Relaxed crystal structures

Zn2Mo3O8 (R3m), no spin, relaxed in r2SCAN:
{"group": "R3m", "cell": {"a": 5.777, "c": 15.352}, "sites": [["Zn", "3a", 0, 0, 0.632], ["Zn", "3a", 0, 0, -0.0117], ["Mo", "9b", 0.5224, 0.4776, 0.4959], ["O", "3a", 0, 0, 0.7596], ["O", "3a", 0, 0, 0.2549], ["O", "9b", 0.1747, 0.8253, 0.5693], ["O", "9b", 0.8246, 0.1754, 0.4161]]}

Cu2Pt3O8 (C2/m), relaxed in r2SCAN:
{"group": "C2/m", "cell": {"a": 9.289, "b": 6.04, "c": 5.311, "beta": 99.04}, "sites": [["Cu", "4i", 0.6942, 0, 0.5594], ["Pt", "2c", 0, 0, 0.5], ["Pt", "4g", 0, 0.2527, 0], ["O", "8j", 0.1229, 0.2309, 0.3516], ["O", "4i", 0.1069, 0, 0.8587], ["O", "4i", 0.6111, 0, 0.8778]]}

Zn2Pt3O8 (C2/m), no spin, relaxed in r2SCAN:
{"group": "C2/m", "cell": {"a": 9.557, "b": 6.022, "c": 5.318, "beta": 100.83}, "sites": [["Zn", "4i", 0.6943, 0, 0.5773], ["Pt", "2c", 0, 0, 0.5], ["Pt", "4g", 0, 0.2508, 0], ["O", "8j", 0.1224, 0.2273, 0.3569], ["O", "4i", 0.105, 0, 0.8641], ["O", "4i", 0.6065, 0, 0.8774]]}

Ni2Pt3O8 (R-3m), relaxed in r2SCAN:
{"group": "R-3m", "cell": {"a": 6.146, "c": 14.251}, "sites": [["Ni", "3a", 0, 0, 0], ["Ni", "3b", 0, 0, 0.5], ["Pt", "9d", 0.5, 0, 0.5], ["O", "6c", 0, 0, 0.2349], ["O", "18h", 0.1764, 0.8236, 0.5737]]}

Hg2Pt3O8 (C2/m), relaxed in r2SCAN:
{"group": "C2/m", "cell": {"a": 10.943, "b": 6.219, "c": 5.305, "beta": 106.8}, "sites": [["Hg", "4i", 0.7139, 0, 0.6457], ["Pt", "2c", 0, 0, 0.5], ["Pt", "4g", 0, 0.2512, 0], ["O", "8j", 0.1068, 0.2186, 0.378], ["O", "4i", 0.0951, 0, 0.8928], ["O", "4i", 0.602, 0, 0.9353]]}

Cd2Pt3O8 (C2/m), relaxed in r2SCAN:
{"group": "C2/m", "cell": {"a": 9.99, "b": 3.103, "c": 10.809, "beta": 114.68}, "sites": [["Cd", "4i", 0.8294, 0, 0.1871], ["Pt", "2a", 0, 0, 0], ["Pt", "4i", 0.1562, 0, 0.3706], ["O", "4i", 0.1632, 0, 0.1893], ["O", "4i", 0.3831, 0, 0.0278], ["O", "4i", 0.5131, 0, 0.3273], ["O", "4i", 0.1982, 0, 0.5738]]}

Hg2Pt3O8 (C2/m), no spin, relaxed in r2SCAN:
{"group": "C2/m", "cell": {"a": 10.457, "b": 3.101, "c": 11.013, "beta": 116.26}, "sites": [["Hg", "4i", 0.8257, 0, 0.1894], ["Pt", "2a", 0, 0, 0], ["Pt", "4i", 0.1549, 0, 0.3711], ["O", "4i", 0.1535, 0, 0.1906], ["O", "4i", 0.3879, 0, 0.0236], ["O", "4i", 0.518, 0, 0.3339], ["O", "4i", 0.204, 0, 0.5737]]}

Sr2Pt3O8 (C2/m), relaxed in r2SCAN:
{"group": "C2/m", "cell": {"a": 10.469, "b": 3.175, "c": 10.841, "beta": 113.83}, "sites": [["Sr", "4i", 0.836, 0, 0.1948], ["Pt", "2a", 0, 0, 0], ["Pt", "4i", 0.1571, 0, 0.3733], ["O", "4i", 0.1535, 0, 0.1882], ["O", "4i", 0.3919, 0, 0.0319], ["O", "4i", 0.527, 0, 0.3366], ["O", "4i", 0.2058, 0, 0.5774]]}
